Relaxed structures from a DFT study of the hcp Ru(0001) / 7 atomic planes of Ta-terminated rock-salt TaN(111) / 3 atomic planes of hcp Ru(0001) / fcc Cu(111) junction

They can include metastable forms and reference structures, such as a clean host or a free molecule. Learned potentials proposed many of the starting structures, and made any amorphous part.

The stack (Cu65N27Ru96Ta36), relaxed in r2SCAN under constraints:
224
Lattice="9.2423 0 0 -4.6212 8.0041 0 0 0 49" pbc="T T F"
Ru 3.081 0 6.5
Ru 7.702 0 6.5
Ru 0.77 1.334 6.5
Ru 5.391 1.334 6.5
Ru -1.54 2.668 6.5
Ru 3.081 2.668 6.5
Ru 0.77 4.002 6.5
Ru 5.391 4.002 6.5
Ru -1.54 5.336 6.5
Ru 3.081 5.336 6.5
Ru -3.851 6.67 6.5
Ru 0.77 6.67 6.5
Ru 0 0 8.647
Ru 4.621 0 8.647
Ru 2.311 1.334 8.647
Ru 6.932 1.334 8.647
Ru 0 2.668 8.647
Ru 4.621 2.668 8.647
Ru -2.311 4.002 8.647
Ru 2.311 4.002 8.647
Ru 0 5.336 8.647
Ru 4.621 5.336 8.647
Ru -2.311 6.67 8.647
Ru 2.311 6.67 8.647
Ru 3.079 0.002 10.797
Ru 7.701 0.008 10.784
Ru 0.774 1.331 10.783
Ru 5.384 1.331 10.785
Ru -1.542 2.67 10.797
Ru 3.08 2.676 10.784
Ru 0.763 3.999 10.785
Ru 5.395 3.999 10.783
Ru -1.541 5.344 10.784
Ru 3.079 5.338 10.797
Ru 0.774 6.667 10.783
Ru 5.384 6.667 10.785
Ru -0.002 0.003 12.934
Ru 6.902 1.349 12.913
Ru 2.332 1.352 12.914
Ru 0.001 2.641 12.917
Ru 4.619 2.671 12.934
Ru -2.289 4.021 12.914
Ru 2.281 4.017 12.913
Ru -0.002 5.339 12.934
Ru 4.622 5.309 12.917
Ru -2.34 6.685 12.913
Ru 2.332 6.689 12.914
Ru 0 7.977 12.917
Ru 3.084 0.003 15.101
Ru 7.72 0.11 15.097
Ru 0.854 1.266 15.092
Ru 5.281 1.299 15.111
Ru -1.537 2.671 15.101
Ru 3.099 2.778 15.097
Ru 5.475 3.934 15.091
Ru 0.659 3.967 15.111
Ru 3.084 5.339 15.101
Ru -1.522 5.447 15.097
Ru 0.854 6.602 15.092
Ru 5.281 6.635 15.111
Ta 3.079 1.726 17.329
Ta -0.03 1.828 17.328
Ta 6.23 1.785 17.328
Ta -1.543 4.393 17.328
Ta 1.609 4.453 17.328
Ta 4.592 4.496 17.328
Ta -3.012 7.122 17.329
Ta 3.078 7.062 17.329
Ta -0.029 7.164 17.329
N 0.034 0.018 18.459
N 4.655 2.687 18.459
N 0.033 5.355 18.459
N 1.549 2.643 18.688
N 6.171 5.311 18.688
N 1.549 7.98 18.689
N 3.056 0.013 18.783
N 7.678 2.682 18.783
N 3.056 5.35 18.782
Ta 7.84 0.816 19.902
Ta 4.638 1.029 19.886
Ta 3.217 3.484 19.901
Ta 0.018 3.697 19.886
Ta -1.403 6.151 19.903
Ta 4.639 6.363 19.885
Ta 1.413 0.817 20.014
Ta 6.035 3.485 20.014
Ta 1.413 6.153 20.014
N 6.238 1.59 21.208
N 3.047 1.766 21.21
N -0.126 1.937 21.226
N 1.618 4.261 21.211
N -1.573 4.433 21.21
N 4.495 4.603 21.225
N -3.005 6.927 21.209
N 3.05 7.099 21.209
N -0.127 7.273 21.224
Ta 0.065 0.037 22.405
Ta 4.687 2.703 22.405
Ta 0.065 5.374 22.405
Ta 2.885 0.049 22.519
Ta 7.505 2.716 22.519
Ta 2.889 5.385 22.524
Ta 1.474 7.838 22.548
Ta 1.472 2.506 22.553
Ta 6.094 5.173 22.552
N 7.676 0.852 23.641
N 3.057 3.518 23.643
N -1.567 6.186 23.64
N 4.551 0.88 23.739
N -0.072 3.55 23.738
N 4.551 6.218 23.739
N 1.442 0.834 23.969
N 6.062 3.503 23.969
N 1.438 6.169 23.968
Ta -0.13 1.742 25.096
Ta 6.129 1.693 25.087
Ta 3.019 1.797 25.094
Ta 1.508 4.359 25.089
Ta 4.488 4.41 25.097
Ta -1.602 4.466 25.09
Ta -3.113 7.026 25.087
Ta -0.135 7.075 25.093
Ta 3.016 7.135 25.086
Ru 3.014 0.759 27.347
Ru 7.644 0.856 27.338
Ru 0.821 2.22 27.336
Ru 3.026 3.52 27.34
Ru 5.442 4.881 27.342
Ru 3.02 6.095 27.343
Ru 0.82 7.553 27.327
Ru 5.269 2.243 27.355
Ru -1.602 3.433 27.358
Ru 0.647 4.915 27.354
Ru -1.6 6.188 27.354
Ru -3.973 7.585 27.355
Ru 1.481 0.855 29.506
Ru 6.11 0.867 29.509
Ru -0.799 2.171 29.525
Ru 3.779 2.164 29.534
Ru 6.114 3.511 29.508
Ru 1.498 3.551 29.531
Ru -0.84 4.843 29.531
Ru 3.831 4.839 29.524
Ru -3.139 6.214 29.526
Ru 1.496 6.191 29.486
Ru -0.799 7.502 29.53
Ru 3.77 7.51 29.506
Ru 2.996 0.813 31.574
Ru 7.632 0.863 31.583
Ru 0.716 2.236 31.582
Ru 5.331 2.156 31.589
Ru -1.59 3.524 31.602
Ru 3.073 3.514 31.573
Ru 5.379 4.841 31.6
Ru 0.733 4.874 31.593
Ru -1.612 6.175 31.596
Ru 3.063 6.181 31.586
Ru -3.93 7.549 31.594
Ru 0.72 7.489 31.588
Cu 5.891 0.538 33.825
Cu 7.615 2.255 33.849
Cu -2.331 4.775 33.832
Cu 1.862 5.981 33.824
Cu 3.742 7.791 33.807
Cu 0.928 1.526 33.942
Cu 5.072 3.074 33.895
Cu 0.078 4.016 33.866
Cu 4.343 5.428 33.852
Cu -0.475 6.629 33.851
Cu -2.891 7.196 33.867
Cu 3.474 1.153 33.971
Cu 2.511 3.53 33.972
Cu 4.467 0.019 35.934
Cu -0.576 1.247 35.915
Cu 6.175 1.903 35.907
Cu -1.295 3.712 35.922
Cu 5.489 4.398 35.93
Cu 2.998 4.984 35.93
Cu 0.52 5.534 35.905
Cu -1.932 6.179 35.923
Cu 4.81 6.832 35.897
Cu 2.298 7.42 35.874
Cu 1.983 0.629 35.968
Cu 3.712 2.538 35.979
Cu 1.186 3.075 35.97
Cu 0.517 0.244 37.969
Cu 7.258 0.851 37.957
Cu 4.783 1.465 37.976
Cu 2.295 2.084 37.991
Cu -0.213 2.692 37.98
Cu 6.548 3.32 37.969
Cu 4.076 3.95 37.984
Cu 1.589 4.542 37.973
Cu -0.897 5.151 37.97
Cu 5.86 5.795 37.969
Cu 3.371 6.409 37.957
Cu 0.887 6.993 37.96
Cu -1.597 7.615 37.982
Cu 5.851 0.432 40.009
Cu 3.362 1.048 40.009
Cu 0.874 1.664 40.009
Cu 7.628 2.279 40.009
Cu 5.14 2.895 40.009
Cu 2.651 3.511 40.009
Cu 0.163 4.127 40.009
Cu -2.325 4.742 40.009
Cu 4.429 5.358 40.009
Cu 1.941 5.974 40.009
Cu -0.548 6.589 40.009
Cu -3.036 7.205 40.009
Cu 3.718 7.821 40.009
Cu 4.429 0.022 42.053
Cu 1.941 0.638 42.053
Cu -0.548 1.253 42.053
Cu 6.206 1.869 42.053
Cu 3.718 2.485 42.053
Cu 1.23 3.1 42.053
Cu -1.259 3.716 42.053
Cu 5.495 4.332 42.053
Cu 3.007 4.947 42.053
Cu 0.519 5.563 42.053
Cu -1.97 6.179 42.053
Cu 4.784 6.795 42.053
Cu 2.296 7.41 42.053

The stack (Cu65N27Ru96Ta36), relaxed in r2SCAN under constraints:
224
Lattice="9.2423 0 0 -4.6212 8.0041 0 0 0 49" pbc="T T F"
Ru 3.081 0 6.5
Ru 7.702 0 6.5
Ru 0.77 1.334 6.5
Ru 5.391 1.334 6.5
Ru -1.54 2.668 6.5
Ru 3.081 2.668 6.5
Ru 0.77 4.002 6.5
Ru 5.391 4.002 6.5
Ru -1.54 5.336 6.5
Ru 3.081 5.336 6.5
Ru -3.851 6.67 6.5
Ru 0.77 6.67 6.5
Ru 0 0 8.647
Ru 4.621 0 8.647
Ru 2.311 1.334 8.647
Ru 6.932 1.334 8.647
Ru 0 2.668 8.647
Ru 4.621 2.668 8.647
Ru -2.311 4.002 8.647
Ru 2.311 4.002 8.647
Ru 0 5.336 8.647
Ru 4.621 5.336 8.647
Ru -2.311 6.67 8.647
Ru 2.311 6.67 8.647
Ru 7.699 -0.001 10.797
Ru 0.773 1.338 10.781
Ru 5.383 1.338 10.785
Ru 3.078 2.667 10.797
Ru 7.7 2.661 10.783
Ru 0.762 4.006 10.785
Ru 5.395 4.006 10.781
Ru -1.543 5.335 10.797
Ru 3.079 5.329 10.783
Ru 0.774 6.674 10.781
Ru 5.383 6.674 10.785
Ru -1.542 7.997 10.783
Ru -0.001 0.028 12.916
Ru 2.33 1.318 12.913
Ru 6.9 1.321 12.912
Ru -0.004 2.667 12.933
Ru 4.62 2.696 12.916
Ru -2.291 3.986 12.913
Ru 2.279 3.989 12.912
Ru 4.617 5.335 12.933
Ru -0.001 5.364 12.916
Ru -2.342 6.657 12.912
Ru 2.33 6.654 12.913
Ru -0.004 8.003 12.933
Ru 7.703 0.001 15.101
Ru 0.851 1.406 15.089
Ru 5.276 1.372 15.111
Ru 7.716 2.563 15.096
Ru 3.082 2.668 15.1
Ru 0.655 4.04 15.11
Ru 5.473 4.074 15.088
Ru 3.095 5.231 15.096
Ru -1.539 5.337 15.1
Ru 0.851 6.742 15.088
Ru 5.276 6.708 15.11
Ru -1.526 7.899 15.096
Ta -0.031 0.848 17.326
Ta 6.229 0.895 17.327
Ta 3.083 0.952 17.331
Ta 4.59 3.515 17.325
Ta -1.538 3.62 17.33
Ta 1.609 3.563 17.327
Ta -3.012 6.231 17.326
Ta -0.031 6.184 17.325
Ta 3.083 6.288 17.33
N 0.037 2.651 18.461
N 4.659 5.319 18.46
N 0.038 7.987 18.462
N 1.552 0.041 18.686
N 6.174 2.71 18.685
N 1.552 5.378 18.685
N 7.665 0.01 18.781
N 3.042 2.678 18.781
N -1.578 5.346 18.781
Ta 4.63 1.67 19.855
Ta 7.837 1.875 19.912
Ta 0.009 4.338 19.854
Ta 3.216 4.544 19.91
Ta 4.629 7.003 19.856
Ta -1.405 7.211 19.912
Ta 1.413 1.865 20.025
Ta 6.035 4.533 20.025
Ta 1.416 7.201 20.027
N -0.129 0.743 21.221
N 3.05 0.927 21.207
N 6.223 1.1 21.202
N 4.492 3.414 21.221
N -1.57 3.595 21.209
N 1.602 3.766 21.203
N -0.129 6.079 21.221
N 3.05 6.26 21.211
N -3.018 6.435 21.202
Ta 0.057 2.649 22.394
Ta 4.678 5.319 22.396
Ta 0.055 7.987 22.392
Ta 1.468 0.179 22.544
Ta 2.89 2.635 22.514
Ta 6.089 2.847 22.546
Ta -1.732 5.304 22.512
Ta 1.466 5.512 22.546
Ta 2.888 7.974 22.511
N 7.67 1.835 23.632
N 3.051 4.502 23.634
N -1.569 7.171 23.632
N 4.551 1.808 23.754
N -0.073 4.474 23.755
N 4.548 7.146 23.754
N 1.431 1.863 23.939
N 6.052 4.532 23.939
N 1.432 7.199 23.936
Ta 2.999 0.89 25.075
Ta -0.129 0.968 25.081
Ta 6.143 0.98 25.085
Ta -1.625 3.556 25.075
Ta 1.521 3.649 25.089
Ta 4.495 3.634 25.084
Ta 2.998 6.224 25.078
Ta -3.101 6.319 25.083
Ta -0.125 6.3 25.082
Ru 0.778 0.442 27.325
Ru 5.237 0.473 27.348
Ru 7.628 1.841 27.343
Ru 3.027 1.929 27.339
Ru 0.609 3.141 27.34
Ru 5.397 3.108 27.335
Ru 3.01 4.505 27.327
Ru -1.588 4.599 27.339
Ru 0.782 5.78 27.329
Ru 5.231 5.803 27.335
Ru -1.61 7.177 27.325
Ru 3.033 7.267 27.338
Ru 2.26 0.51 29.497
Ru 6.846 0.516 29.515
Ru -0.073 1.811 29.513
Ru 4.548 1.831 29.502
Ru 2.213 3.181 29.517
Ru 6.886 3.188 29.516
Ru -0.068 4.517 29.499
Ru 4.556 4.471 29.51
Ru 2.275 5.849 29.52
Ru -2.401 5.859 29.492
Ru -0.071 7.149 29.505
Ru 4.563 7.17 29.485
Ru 0.683 0.488 31.576
Ru 5.329 0.507 31.587
Ru 2.975 1.835 31.571
Ru 7.621 1.846 31.582
Ru 5.334 3.13 31.584
Ru 0.654 3.186 31.566
Ru -1.596 4.535 31.578
Ru 3.027 4.476 31.554
Ru 5.339 5.801 31.574
Ru 0.744 5.875 31.567
Ru -1.607 7.191 31.568
Ru 3.044 7.179 31.575
Cu 1.909 0.436 33.804
Cu 8.604 1.018 33.831
Cu 6.101 1.698 33.817
Cu -1.328 3.405 33.839
Cu -2.11 5.954 33.79
Cu 4.592 6.676 33.825
Cu -0.349 7.805 33.828
Cu 3.726 2.406 33.88
Cu 1.258 2.823 33.935
Cu 5.38 4.26 33.85
Cu 0.321 5.223 33.915
Cu 2.018 7.209 33.863
Cu 2.837 4.845 33.98
Cu 5.703 0.268 35.905
Cu 3.251 0.884 35.885
Cu 0.763 1.425 35.911
Cu 7.522 2.058 35.903
Cu 5.069 2.74 35.917
Cu 0.062 3.88 35.943
Cu -2.399 4.544 35.882
Cu 4.331 5.193 35.929
Cu -0.68 6.404 35.892
Cu -3.149 7.007 35.861
Cu 3.564 7.616 35.898
Cu 2.569 3.33 35.962
Cu 1.778 5.798 35.959
Cu 0.401 0.016 37.944
Cu -1.005 4.964 37.95
Cu 5.758 5.576 37.944
Cu -1.732 7.432 37.938
Cu 7.152 0.647 37.954
Cu 4.666 1.282 37.951
Cu 2.179 1.877 37.957
Cu -0.303 2.479 37.963
Cu 6.468 3.117 37.954
Cu 3.977 3.737 37.969
Cu 1.474 4.344 37.974
Cu 3.247 6.19 37.961
Cu 0.746 6.824 37.963
Cu 1.834 0.454 39.991
Cu 8.588 1.07 39.991
Cu 6.1 1.686 39.991
Cu 3.612 2.301 39.991
Cu 1.123 2.917 39.991
Cu -1.365 3.533 39.991
Cu 5.389 4.148 39.991
Cu 2.901 4.764 39.991
Cu 0.412 5.38 39.991
Cu -2.076 5.995 39.991
Cu 4.678 6.611 39.991
Cu 2.19 7.227 39.991
Cu -0.298 7.843 39.991
Cu 5.745 0.249 42.036
Cu 3.256 0.865 42.036
Cu 0.768 1.48 42.036
Cu 7.522 2.096 42.036
Cu 5.034 2.712 42.036
Cu 2.545 3.327 42.036
Cu 0.057 3.943 42.036
Cu -2.431 4.559 42.036
Cu 4.323 5.174 42.036
Cu 1.834 5.79 42.036
Cu -0.654 6.406 42.036
Cu -3.142 7.022 42.036
Cu 3.612 7.637 42.036

The stack (Cu64N27Ru96Ta36), relaxed in r2SCAN under constraints:
223
Lattice="9.2423 0 0 -4.6212 8.0041 0 0 0 49" pbc="T T F"
Ru 3.081 0 6.5
Ru 7.702 0 6.5
Ru 0.77 1.334 6.5
Ru 5.391 1.334 6.5
Ru -1.54 2.668 6.5
Ru 3.081 2.668 6.5
Ru 0.77 4.002 6.5
Ru 5.391 4.002 6.5
Ru -1.54 5.336 6.5
Ru 3.081 5.336 6.5
Ru -3.851 6.67 6.5
Ru 0.77 6.67 6.5
Ru 0 0 8.647
Ru 4.621 0 8.647
Ru 2.311 1.334 8.647
Ru 6.932 1.334 8.647
Ru 0 2.668 8.647
Ru 4.621 2.668 8.647
Ru -2.311 4.002 8.647
Ru 2.311 4.002 8.647
Ru 0 5.336 8.647
Ru 4.621 5.336 8.647
Ru -2.311 6.67 8.647
Ru 2.311 6.67 8.647
Ru 3.079 0.006 10.782
Ru 7.7 0 10.797
Ru 0.762 1.33 10.785
Ru 5.395 1.33 10.781
Ru -1.542 2.674 10.782
Ru 3.078 2.668 10.797
Ru 0.774 3.998 10.781
Ru 5.383 3.998 10.785
Ru -1.543 5.336 10.797
Ru 3.079 5.342 10.782
Ru -3.847 6.666 10.781
Ru 0.762 6.666 10.785
Ru 4.618 0 12.932
Ru 2.28 1.346 12.911
Ru 6.952 1.35 12.912
Ru 4.62 2.639 12.914
Ru -0.003 2.668 12.932
Ru 2.331 4.018 12.912
Ru 6.901 4.014 12.911
Ru -0.001 5.307 12.914
Ru 4.618 5.336 12.932
Ru -2.29 6.686 12.912
Ru 2.28 6.682 12.911
Ru 4.62 7.975 12.914
Ru 3.096 0.104 15.093
Ru 0.657 1.294 15.108
Ru 5.473 1.26 15.088
Ru 3.082 2.667 15.098
Ru -1.525 2.772 15.093
Ru 0.852 3.928 15.088
Ru 5.278 3.962 15.109
Ru -1.539 5.335 15.098
Ru 3.096 5.44 15.093
Ru -3.769 6.596 15.088
Ru 0.657 6.63 15.108
Ru 3.082 8.003 15.098
Ta 7.704 1.717 17.328
Ta 1.609 1.775 17.324
Ta 4.591 1.822 17.322
Ta 3.083 4.385 17.328
Ta 6.23 4.443 17.324
Ta -0.03 4.49 17.322
Ta -1.538 7.053 17.328
Ta 1.609 7.111 17.324
Ta 4.591 7.158 17.322
N 4.659 0.017 18.457
N 0.038 2.685 18.457
N 4.659 5.353 18.457
N 6.172 2.631 18.683
N 1.551 5.299 18.683
N -3.07 7.967 18.683
N 3.041 2.661 18.778
N -1.58 5.329 18.778
N 3.041 7.997 18.778
Ta 3.216 0.794 19.906
Ta 0.004 1.002 19.855
Ta -1.405 3.462 19.906
Ta 4.625 3.67 19.855
Ta 3.216 6.13 19.906
Ta 0.004 6.338 19.854
Ta 6.032 0.808 20.022
Ta 1.411 3.477 20.022
Ta -3.211 6.144 20.022
N 1.601 1.574 21.194
N 7.667 1.746 21.208
N 4.487 1.927 21.221
N 6.223 4.243 21.195
N 3.047 4.415 21.208
N -0.135 4.594 21.221
N 1.601 6.911 21.194
N -1.574 7.082 21.208
N 4.486 7.263 21.221
Ta 4.675 0.021 22.392
Ta 0.054 2.689 22.391
Ta 4.676 5.357 22.392
Ta 7.502 0.035 22.511
Ta 6.083 2.498 22.539
Ta 2.881 2.703 22.51
Ta 1.462 5.166 22.54
Ta -1.739 5.372 22.511
Ta -3.159 7.833 22.539
N 3.046 0.839 23.629
N -1.574 3.508 23.63
N 3.045 6.175 23.629
N -0.078 0.865 23.751
N 4.542 3.534 23.751
N -0.078 6.201 23.752
N 6.048 0.816 23.936
N 1.426 3.485 23.935
N -3.195 6.152 23.936
Ta 1.512 1.697 25.081
Ta 4.489 1.711 25.08
Ta 7.614 1.788 25.073
Ta -0.131 4.378 25.084
Ta 6.135 4.365 25.082
Ta 2.992 4.457 25.075
Ta 1.513 7.033 25.084
Ta 4.488 7.046 25.079
Ta -1.628 7.124 25.072
Ru 7.644 0.747 27.333
Ru 3.002 0.842 27.325
Ru 0.607 2.21 27.335
Ru 5.395 2.239 27.321
Ru 3.026 3.418 27.335
Ru -1.618 3.507 27.326
Ru 0.775 4.905 27.325
Ru 5.229 4.877 27.335
Ru -1.593 6.084 27.334
Ru 3.002 6.175 27.328
Ru 0.605 7.544 27.337
Ru -3.847 7.574 27.319
Ru -0.073 0.838 29.481
Ru 4.543 0.873 29.502
Ru 2.212 2.163 29.503
Ru 6.882 2.161 29.506
Ru -0.075 3.536 29.511
Ru 4.549 3.511 29.49
Ru -2.405 4.827 29.501
Ru 2.261 4.832 29.522
Ru -0.072 6.175 29.497
Ru 4.544 6.207 29.5
Ru -2.359 7.498 29.495
Ru 2.209 7.494 29.509
Ru 2.996 0.845 31.56
Ru 7.634 0.815 31.565
Ru 0.683 2.167 31.572
Ru 5.323 2.189 31.568
Ru -1.61 3.501 31.569
Ru 3.016 3.499 31.581
Ru 0.706 4.847 31.585
Ru 5.321 4.858 31.566
Ru -1.609 6.171 31.569
Ru 3.012 6.181 31.578
Ru -3.909 7.517 31.565
Ru 0.671 7.524 31.58
Cu -0.121 0.721 33.741
Cu 4.422 0.98 33.726
Cu 6.841 2.067 33.677
Cu 2.201 2.228 33.735
Cu -0.033 3.399 33.736
Cu 4.633 3.645 33.72
Cu -2.234 4.825 33.725
Cu 2.249 4.873 33.744
Cu -0.087 6.16 33.743
Cu 4.626 6.182 33.737
Cu -2.378 7.544 33.74
Cu 2.107 7.469 33.736
Cu 2.637 1.068 35.814
Cu 0.136 1.86 35.835
Cu 1.866 3.591 35.821
Cu -0.662 4.324 35.843
Cu 3.633 5.397 35.818
Cu 1.241 6.073 35.812
Cu -1.321 6.681 35.822
Cu -3.8 7.324 35.805
Cu 5.226 0.469 35.875
Cu 4.344 2.849 35.902
Cu 6.022 4.835 35.868
Cu 3.068 7.987 35.852
Cu 6.878 2.455 35.967
Cu 3.68 0.122 37.882
Cu 1.173 0.737 37.871
Cu 7.953 1.359 37.914
Cu 5.447 1.951 37.93
Cu 2.92 2.564 37.897
Cu 0.448 3.227 37.89
Cu -2.028 3.858 37.925
Cu 4.707 4.405 37.904
Cu 2.241 5.034 37.888
Cu -0.229 5.692 37.886
Cu -2.733 6.29 37.878
Cu 4.038 6.871 37.877
Cu 1.577 7.494 37.902
Cu 8.993 0.322 39.932
Cu 6.505 0.937 39.932
Cu 4.016 1.553 39.932
Cu 1.528 2.169 39.932
Cu -0.96 2.785 39.932
Cu 5.794 3.4 39.932
Cu 3.305 4.016 39.932
Cu 0.817 4.632 39.932
Cu -1.671 5.247 39.932
Cu 5.083 5.863 39.932
Cu 2.595 6.479 39.932
Cu 0.106 7.094 39.932
Cu -2.382 7.71 39.932
Cu 5.083 0.527 41.976
Cu 2.595 1.143 41.976
Cu 0.106 1.758 41.976
Cu 6.86 2.374 41.976
Cu 4.372 2.99 41.976
Cu 1.884 3.605 41.976
Cu -0.605 4.221 41.976
Cu 6.149 4.837 41.976
Cu 3.661 5.453 41.976
Cu 1.173 6.068 41.976
Cu -1.316 6.684 41.976
Cu -3.804 7.3 41.976
Cu 2.95 7.915 41.976

The stack (Cu65N27Ru96Ta36), relaxed in r2SCAN under constraints:
224
Lattice="9.2423 0 0 -4.6212 8.0041 0 0 0 49" pbc="T T F"
Ru 3.081 0 6.5
Ru 7.702 0 6.5
Ru 0.77 1.334 6.5
Ru 5.391 1.334 6.5
Ru -1.54 2.668 6.5
Ru 3.081 2.668 6.5
Ru 0.77 4.002 6.5
Ru 5.391 4.002 6.5
Ru -1.54 5.336 6.5
Ru 3.081 5.336 6.5
Ru -3.851 6.67 6.5
Ru 0.77 6.67 6.5
Ru 0 0 8.647
Ru 4.621 0 8.647
Ru 2.311 1.334 8.647
Ru 6.932 1.334 8.647
Ru 0 2.668 8.647
Ru 4.621 2.668 8.647
Ru -2.311 4.002 8.647
Ru 2.311 4.002 8.647
Ru 0 5.336 8.647
Ru 4.621 5.336 8.647
Ru -2.311 6.67 8.647
Ru 2.311 6.67 8.647
Ru 3.079 0.007 10.783
Ru 7.7 0.001 10.797
Ru 0.762 1.331 10.785
Ru 5.395 1.331 10.781
Ru -1.542 2.675 10.783
Ru 3.079 2.669 10.797
Ru 0.774 3.999 10.781
Ru 5.383 3.999 10.785
Ru -1.543 5.337 10.797
Ru 3.079 5.343 10.783
Ru -3.847 6.667 10.781
Ru 0.762 6.667 10.785
Ru 4.618 0.002 12.932
Ru 2.28 1.348 12.911
Ru 6.952 1.351 12.912
Ru 4.62 2.641 12.915
Ru -0.003 2.67 12.932
Ru 2.331 4.019 12.912
Ru 6.901 4.016 12.911
Ru -0.001 5.309 12.915
Ru 4.618 5.338 12.932
Ru -2.29 6.687 12.912
Ru 2.28 6.684 12.911
Ru 4.62 7.977 12.915
Ru 7.703 0 15.098
Ru 3.095 0.106 15.094
Ru 0.656 1.297 15.108
Ru 5.473 1.263 15.087
Ru 3.082 2.668 15.098
Ru -1.526 2.774 15.094
Ru 0.852 3.931 15.087
Ru 5.277 3.965 15.109
Ru -1.539 5.336 15.098
Ru 3.095 5.442 15.094
Ru -3.77 6.599 15.087
Ru 0.656 6.633 15.108
Ta 7.704 1.716 17.327
Ta 1.609 1.773 17.324
Ta 4.59 1.82 17.322
Ta 3.082 4.384 17.327
Ta 6.229 4.441 17.324
Ta -0.031 4.488 17.322
Ta -1.538 7.052 17.328
Ta 1.609 7.109 17.324
Ta 4.59 7.156 17.322
N 4.659 0.016 18.457
N 0.037 2.684 18.457
N 4.658 5.352 18.459
N 6.173 2.628 18.682
N 1.552 5.296 18.683
N -3.07 7.963 18.682
N 3.042 2.659 18.778
N -1.58 5.327 18.778
N 3.042 7.995 18.778
Ta 3.216 0.792 19.907
Ta 0.007 0.999 19.852
Ta -1.404 3.461 19.908
Ta 4.629 3.667 19.853
Ta 3.216 6.129 19.908
Ta 0.006 6.335 19.853
Ta 6.033 0.804 20.022
Ta 1.411 3.472 20.022
Ta -3.209 6.141 20.024
N 1.601 1.571 21.197
N 7.67 1.744 21.205
N 4.488 1.924 21.219
N 6.223 4.238 21.197
N 3.047 4.41 21.205
N -0.13 4.593 21.221
N 1.601 6.906 21.197
N -1.572 7.08 21.207
N 4.49 7.261 21.22
Ta 4.677 0.018 22.391
Ta 0.055 2.686 22.391
Ta 4.675 5.354 22.388
Ta 7.506 0.034 22.507
Ta 6.085 2.492 22.541
Ta 2.884 2.702 22.509
Ta 1.466 5.161 22.543
Ta -1.735 5.368 22.509
Ta -3.156 7.83 22.541
N 3.049 0.835 23.63
N -1.574 3.502 23.629
N 3.05 6.174 23.629
N 4.546 3.529 23.75
N -0.076 0.861 23.752
N -0.075 6.198 23.751
N 6.051 0.808 23.936
N 1.427 3.475 23.936
N -3.195 6.145 23.932
Ta 1.519 1.689 25.082
Ta 4.491 1.705 25.08
Ta 7.616 1.782 25.075
Ta -0.132 4.372 25.076
Ta 2.995 4.45 25.07
Ta 6.138 4.36 25.08
Ta 1.517 7.025 25.083
Ta 4.491 7.041 25.08
Ta -1.627 7.116 25.071
Ru 7.65 0.736 27.328
Ru 3.004 0.83 27.332
Ru 0.608 2.194 27.336
Ru 5.402 2.231 27.318
Ru 3.032 3.406 27.327
Ru -1.612 3.499 27.327
Ru 0.776 4.898 27.319
Ru 5.237 4.866 27.34
Ru -1.594 6.08 27.341
Ru 3.006 6.166 27.325
Ru 0.607 7.538 27.336
Ru -3.849 7.559 27.333
Ru -0.07 0.825 29.497
Ru 4.546 0.869 29.509
Ru 2.217 2.158 29.493
Ru 6.888 2.153 29.516
Ru -0.063 3.526 29.49
Ru 4.554 3.507 29.486
Ru -2.394 4.818 29.509
Ru 2.263 4.82 29.487
Ru -0.069 6.165 29.488
Ru 4.543 6.191 29.505
Ru -2.358 7.493 29.51
Ru 2.208 7.483 29.503
Ru 3.004 0.848 31.57
Ru 7.625 0.79 31.552
Ru 0.712 2.134 31.57
Ru 5.344 2.209 31.552
Ru -1.575 3.484 31.558
Ru 3.027 3.519 31.567
Ru 0.701 4.825 31.569
Ru 5.339 4.863 31.577
Ru -1.613 6.167 31.578
Ru 2.979 6.168 31.564
Ru -3.911 7.487 31.578
Ru 0.638 7.517 31.566
Cu 1.004 0.649 33.832
Cu 2.745 2.338 33.81
Cu 0.213 3.138 33.819
Cu 4.438 4.176 33.836
Cu 2.078 4.867 33.775
Cu -0.447 5.488 33.82
Cu -2.968 6.115 33.808
Cu 3.919 6.805 33.832
Cu -1.087 7.844 33.835
Cu 5.232 1.659 33.949
Cu 6.85 3.669 33.894
Cu 1.507 7.303 33.881
Cu 7.763 1.316 33.954
Cu 4.907 0.304 35.944
Cu 2.443 0.961 35.891
Cu -0.04 1.629 35.926
Cu 4.173 2.816 35.914
Cu 1.71 3.445 35.863
Cu -0.822 4.059 35.897
Cu 5.913 4.702 35.915
Cu 3.464 5.318 35.871
Cu 0.986 5.879 35.883
Cu -1.514 6.494 35.898
Cu -3.969 7.167 35.901
Cu 2.797 7.774 35.934
Cu 6.654 2.227 35.963
Cu 2.753 2.42 37.949
Cu 2.059 4.882 37.942
Cu -0.431 5.504 37.949
Cu 0.992 0.581 37.957
Cu 7.75 1.2 37.967
Cu 5.242 1.799 37.968
Cu 0.278 3.056 37.952
Cu 7.023 3.669 37.964
Cu 4.529 4.267 37.953
Cu -2.925 6.121 37.958
Cu 3.842 6.728 37.955
Cu 1.356 7.335 37.963
Cu -1.15 7.956 37.96
Cu 8.805 0.162 39.991
Cu 6.317 0.778 39.991
Cu 3.829 1.393 39.991
Cu 1.341 2.009 39.991
Cu -1.148 2.625 39.991
Cu 5.606 3.24 39.991
Cu 3.118 3.856 39.991
Cu 0.63 4.472 39.991
Cu -1.859 5.087 39.991
Cu 4.895 5.703 39.991
Cu 2.407 6.319 39.991
Cu -0.081 6.935 39.991
Cu -2.57 7.55 39.991
Cu 4.895 0.367 42.035
Cu 2.407 0.983 42.035
Cu -0.081 1.598 42.035
Cu 6.673 2.214 42.035
Cu 4.184 2.83 42.035
Cu 1.696 3.446 42.035
Cu -0.792 4.061 42.035
Cu 5.962 4.677 42.035
Cu 3.473 5.293 42.035
Cu 0.985 5.908 42.035
Cu -1.503 6.524 42.035
Cu -3.992 7.14 42.035
Cu 2.762 7.755 42.035
